Relaxed crystal structures

GaSe (P63mc), relaxed in r2SCAN+D3:
{"group": "P6_3mc", "cell": {"a": 3.754, "c": 32.199}, "sites": [["Ga", "2a", 0, 0, 0], ["Ga", "2a", 0, 0, 0.0755], ["Ga", "2b", "1/3", "2/3", 0.2497], ["Ga", "2b", "1/3", "2/3", 0.3251], ["Se", "2a", 0, 0, 0.2138], ["Se", "2a", 0, 0, 0.361], ["Se", "2b", "1/3", "2/3", 0.4641], ["Se", "2b", "1/3", "2/3", 0.6113]]}

MgGa2Se4 (I-4), relaxed in r2SCAN+D3:
{"group": "I-4", "cell": {"a": 5.707, "c": 10.759}, "sites": [["Mg", "2a", 0, 0, 0], ["Ga", "2b", 0, 0, 0.5], ["Ga", "2c", 0, 0.5, 0.25], ["Se", "8g", 0.269, 0.2553, 0.1355]]}

SrGa2Se4 (Cccm), relaxed in r2SCAN+D3:
{"group": "Cccm", "cell": {"a": 6.258, "b": 10.865, "c": 10.92}, "sites": [["Sr", "4a", 0, 0, 0.25], ["Ga", "8l", 0.0013, 0.2608, 0], ["Se", "8k", 0.25, 0.25, 0.1691], ["Se", "8l", 0.7652, 0.0812, 0]]}

Ga2Se3 (Cc), relaxed in r2SCAN+D3:
{"group": "Cc", "cell": {"a": 6.676, "b": 11.702, "c": 6.655, "beta": 108.72}, "sites": [["Ga", "4a", 0, 0.085, 0], ["Ga", "4a", -0.0311, 0.748, -0.0035], ["Se", "4a", 0.368, 0.0831, 0.1381], ["Se", "4a", 0.3347, 0.4215, 0.1139], ["Se", "4a", 0.3569, 0.7588, 0.1092]]}

MgGa2Se4 (Pc), relaxed in r2SCAN+D3:
{"group": "Pn", "cell": {"a": 8.033, "b": 6.754, "c": 6.461, "beta": 90.26}, "sites": [["Mg", "2a", 0.25, 0.3343, 0], ["Ga", "2a", 0.7531, 0.3241, 0.0047], ["Ga", "2a", 0.0011, 0.8246, 0.003], ["Se", "2a", 0.2444, 0.3335, 0.4003], ["Se", "2a", 0.7611, 0.304, 0.3786], ["Se", "2a", 0.012, 0.8478, 0.3761], ["Se", "2a", 0.4893, 0.8447, 0.359]]}

CaGa2Se4 (I-4), relaxed in r2SCAN+D3:
{"group": "I-4", "cell": {"a": 6.582, "c": 8.346}, "sites": [["Ca", "2a", 0, 0, 0], ["Ga", "2b", 0, 0, 0.5], ["Ga", "2c", 0, 0.5, 0.25], ["Se", "8g", 0.2775, 0.2922, 0.1562]]}

SrGa2Se4 (I-4), relaxed in r2SCAN+D3:
{"group": "I-4", "cell": {"a": 6.788, "c": 8.261}, "sites": [["Sr", "2a", 0, 0, 0], ["Ga", "2b", 0, 0, 0.5], ["Ga", "2c", 0, 0.5, 0.25], ["Se", "8g", 0.2801, 0.3062, 0.1608]]}

CaGa2Se4 (Pc), relaxed in r2SCAN+D3:
{"group": "Pn", "cell": {"a": 9.385, "b": 6.346, "c": 6.305, "beta": 90.38}, "sites": [["Ca", "2a", 0.27, 0.2734, -0.03], ["Ga", "2a", 0.7723, 0.3123, 0.0125], ["Ga", "2a", 0.0207, 0.8232, 0.0047], ["Se", "2a", 0.2845, 0.316, 0.4414], ["Se", "2a", 0.7585, 0.264, 0.391], ["Se", "2a", 0.0561, 0.8403, 0.3815], ["Se", "2a", 0.4828, 0.83, 0.3591]]}

SrGa2Se4 (Ama2), relaxed in r2SCAN+D3:
{"group": "Ama2", "cell": {"a": 10.814, "b": 10.738, "c": 6.425}, "sites": [["Sr", "4a", 0, 0, -0.04], ["Ga", "4b", 0.25, 0.2802, -0.04], ["Ga", "4b", 0.25, 0.1479, 0.3826], ["Se", "8c", 0.081, 0.2523, 0.2056], ["Se", "4b", 0.25, 0.0947, 0.7401], ["Se", "4b", 0.25, -0.0564, 0.215]]}

SrGa2Se4 (Cc), relaxed in r2SCAN+D3:
{"group": "Cc", "cell": {"a": 6.566, "b": 10.877, "c": 10.542, "beta": 89.48}, "sites": [["Sr", "4a", -0.04, -0.0049, -0.005], ["Ga", "4a", 0.8807, 0.2813, 0.1414], ["Ga", "4a", 0.3797, 0.1456, 0.2539], ["Se", "4a", 0.2265, 0.2504, 0.0776], ["Se", "4a", 0.223, 0.2469, 0.4325], ["Se", "4a", 0.735, 0.0994, 0.2414], ["Se", "4a", 0.2163, -0.0544, 0.2491]]}

CaGa2Se4 (Cc), relaxed in r2SCAN+D3:
{"group": "Cc", "cell": {"a": 6.498, "b": 10.579, "c": 10.305, "beta": 88.96}, "sites": [["Ca", "4a", -0.04, -0.0089, -0.005], ["Ga", "4a", 0.8811, 0.2778, 0.1423], ["Ga", "4a", 0.3809, 0.1457, 0.252], ["Se", "4a", 0.2286, 0.2507, 0.0703], ["Se", "4a", 0.2189, 0.2525, 0.4315], ["Se", "4a", 0.737, 0.089, 0.2423], ["Se", "4a", 0.2013, -0.0548, 0.2467]]}

CaGa2Se4 (Cc), relaxed in r2SCAN+D3:
{"group": "Cc", "cell": {"a": 10.68, "b": 6.429, "c": 10.281, "beta": 93.51}, "sites": [["Ca", "4a", -0.009, 0.0106, -0.005], ["Ga", "4a", 0.2667, 0.9029, 0.1484], ["Ga", "4a", 0.1438, 0.4011, 0.2541], ["Se", "4a", 0.2406, 0.2533, 0.0707], ["Se", "4a", 0.2765, 0.227, 0.4198], ["Se", "4a", 0.0838, 0.7586, 0.2367], ["Se", "4a", -0.0579, 0.2282, 0.2524]]}

ZnGa2Se4 (I-4), relaxed in r2SCAN+D3:
{"group": "I-4", "cell": {"a": 5.524, "c": 10.868}, "sites": [["Zn", "2a", 0, 0, 0], ["Ga", "2b", 0, 0, 0.5], ["Ga", "2c", 0, 0.5, 0.25], ["Se", "8g", 0.2658, 0.2406, 0.1331]]}
